Relaxed point defects in Sr2TaN3 (C2/c)

Each is one defect in a periodic cell, named by the atoms that it adds and removes. Nearby atoms may have rearranged, and its site needn't be the most stable one. Unless it was free, the lattice is the bulk crystal's, which may come from another functional.

One N vacancy (N35Sr24Ta12, net moment 1 μB), relaxed in r2SCAN:
71
Lattice="-9.0136 -5.6374 -0.3641 -18.0273 0 -0.7282 0.0188 0 -12.5927" pbc="T T T"
N -16.535 -1.098 -12.568
Sr -19.634 -1.305 -12.509
N -10.23 -1.042 -12.521
N -4.312 -1.083 -12.262
Sr -13.744 -1.301 -12.124
Sr -7.568 -1.294 -11.937
N -19.942 -3.807 -11.823
Sr -22.549 -3.386 -11.722
N -13.942 -3.816 -11.564
Ta -25.758 -5.541 -11.467
Sr -16.522 -3.454 -11.495
Ta -19.602 -5.634 -11.346
N -7.895 -3.754 -11.315
Sr -10.598 -3.372 -11.297
Ta -13.554 -5.637 -11.082
N -12.056 -0.906 -9.989
N -15.115 -0.041 -9.961
N -9 -0.03 -9.809
N -2.884 -0.041 -9.656
N -5.944 -0.906 -9.628
Ta -22.473 -5.637 -9.264
Ta -16.424 -5.634 -9
Ta -10.268 -5.541 -8.879
Sr -19.505 -3.454 -8.85
N -22.085 -3.816 -8.782
Sr -13.477 -3.386 -8.624
N -16.084 -3.807 -8.522
N -10.105 -3.754 -8.302
Sr -7.402 -3.372 -8.32
Sr -16.393 -1.305 -7.836
N -19.491 -1.098 -7.778
Sr -10.431 -1.294 -7.68
Sr -4.255 -1.301 -7.493
N -13.687 -1.083 -7.355
N -7.769 -1.042 -7.096
N -25.265 -4.585 -6.76
N -19.344 -4.583 -6.536
N -13.228 -4.625 -6.361
Sr -22.616 -4.354 -6.243
Sr -16.663 -4.338 -5.998
Sr -10.604 -4.326 -5.804
Sr -19.536 -2.261 -5.335
N -16.98 -1.829 -5.34
Sr -13.549 -2.301 -5.07
N -10.998 -1.849 -5.131
N -4.901 -1.867 -4.96
Ta -16.608 -0.005 -4.865
Sr -7.505 -2.274 -4.818
Ta -10.616 -0.034 -4.643
Ta -4.574 -0.045 -4.466
N -24.046 -5.63 -4.065
N -21.023 -4.747 -3.937
N -15.022 -4.747 -3.816
N -11.999 -5.63 -3.688
N -9.009 -4.662 -3.512
N -9.009 -0.002 -3.512
Ta -13.444 -0.045 -2.559
Sr -16.509 -2.261 -2.418
N -19.065 -1.829 -2.413
Ta -7.402 -0.034 -2.382
Sr -10.513 -2.274 -2.206
Ta -1.41 -0.005 -2.159
N -13.117 -1.867 -2.064
Sr -4.469 -2.301 -1.955
N -7.02 -1.849 -1.894
Sr -19.382 -4.338 -1.755
Sr -13.43 -4.354 -1.51
N -22.817 -4.625 -1.391
N -16.701 -4.583 -1.217
Sr -7.414 -4.326 -1.221
N -10.78 -4.585 -0.993
